Relaxed structures: Na3CaYSe4

In Na3CaYSe4, one Y atom in 4 was replaced by Ti or Lu. All runs used one cell of 36 atoms, in which the atoms and the lattice relaxed.

Ti substituting for Y in Na3CaYSe4 (P-43m), 1 in 4, spin-polarized, relaxed in r2SCAN (VASP):
{"group": "I-43m", "cell": {"a": 12.931}, "sites": [["Ca", "8c", 0.2433, 0.2433, 0.2433], ["Na", "24g", 0.0054, 0.2445, 0.7555], ["Se", "8c", 0.1139, 0.1139, 0.1139], ["Se", "24g", 0.1193, 0.3731, 0.3731], ["Ti", "2a", 0, 0, 0], ["Y", "6b", 0, 0, 0.5]]}

Ti substituting for Y in Na3CaYSe4 (P-43m), 1 in 4, spin-polarized, relaxed in PBE (GPAW):
{"group": "I-43m", "cell": {"a": 13.011}, "sites": [["Ca", "8c", 0.2433, 0.2433, 0.2433], ["Na", "24g", 0.0057, 0.2444, 0.7556], ["Se", "8c", 0.1136, 0.1136, 0.1136], ["Se", "24g", 0.1189, 0.3733, 0.3733], ["Ti", "2a", 0, 0, 0], ["Y", "6b", 0, 0, 0.5]]}

Lu substituting for Y in Na3CaYSe4 (P-43m), 1 in 4, relaxed in r2SCAN (VASP):
{"group": "I-43m", "cell": {"a": 13.009}, "sites": [["Ca", "8c", 0.2481, 0.2481, 0.2481], ["Lu", "2a", 0, 0, 0], ["Na", "24g", 0.0017, 0.2482, 0.7518], ["Se", "8c", 0.1209, 0.1209, 0.1209], ["Se", "24g", 0.122, 0.3756, 0.3756], ["Y", "6b", 0, 0, 0.5]]}

Lu substituting for Y in Na3CaYSe4 (P-43m), 1 in 4, relaxed in PBE (GPAW):
{"group": "I-43m", "cell": {"a": 13.093}, "sites": [["Ca", "8c", 0.2485, 0.2485, 0.2485], ["Lu", "2a", 0, 0, 0], ["Na", "24g", 0.0013, 0.2487, 0.7513], ["Se", "8c", 0.121, 0.121, 0.121], ["Se", "24g", 0.122, 0.3761, 0.3761], ["Y", "6b", 0, 0, 0.5]]}
